Relaxed point defects in CdS2Cs2 (Ibam)

Each is one defect in a periodic cell, named by the atoms that it adds and removes. Nearby atoms may have rearranged, and its site needn't be the most stable one. Unless it was free, the lattice is the bulk crystal's, which may come from another functional.

One Cd vacancy (Cd11Cs24S24), relaxed in r2SCAN+rVV10:
59
Lattice="0 0 -13.3983 -11.0234 6.9538 3.3496 0 13.9075 -13.3983" pbc="T T T"
Cs -4.947 16.052 -23.48
Cs -8.906 18.961 -23.123
Cs -4.78 11.855 -20.23
S -1.375 12.717 -20.227
Cs -1.203 9.134 -20.142
S -5.869 15.223 -20.103
S -9.356 19.198 -19.8
Cd -7.325 13.875 -18.455
Cs -2.606 11.781 -16.925
S -8.742 15.27 -16.791
Cs -1.191 4.93 -16.725
S -2.283 8.316 -16.706
S -6.045 12.472 -16.739
Cs -4.879 15.928 -16.744
Cs -8.418 18.735 -16.572
Cd -7.408 13.903 -15.079
Cd -3.699 6.921 -15.041
Cd -0.302 13.805 -14.962
S -1.669 12.244 -13.696
Cs -8.612 9.085 -13.47
S -5.156 8.269 -13.394
Cs -1.155 8.929 -13.408
Cs -4.972 11.749 -13.437
S -8.787 12.55 -13.36
S -6.08 15.34 -13.425
Cs -9.821 16.088 -13.355
S -2.341 5.524 -13.346
S -9.65 19.67 -13.27
Cd -3.717 6.948 -11.71
Cd -7.363 13.915 -11.722
S -0.616 1.433 -10.852
Cs -2.119 12.007 -10.374
Cs -1.144 4.906 -10.075
S -2.377 8.412 -10.075
S -5.889 12.574 -10.092
S -5.135 5.62 -10.007
Cs -6.078 9.098 -10.017
Cs -9.881 11.86 -10.023
S -8.648 15.366 -10.023
S -10.409 8.387 -9.247
Cd -3.661 6.961 -8.376
Cd -7.308 13.902 -8.389
S -8.684 12.478 -6.752
Cs -6.053 4.795 -6.661
S -2.238 5.596 -6.738
S -4.945 8.386 -6.673
Cs -9.87 15.883 -6.69
Cs -2.413 2.131 -6.628
Cs -8.345 8.947 -6.618
Cd -10.723 6.851 -5.136
Cd -0.001 0.024 -5.025
Cd -3.616 6.949 -5.02
S -4.98 5.518 -3.359
S -9.71 8.43 -3.381
Cs -6.146 8.974 -3.354
Cs -9.833 11.884 -3.373
S -1.315 1.476 -3.319
Cs -2.68 1.994 -0.083
Cs -6.245 4.902 0.132
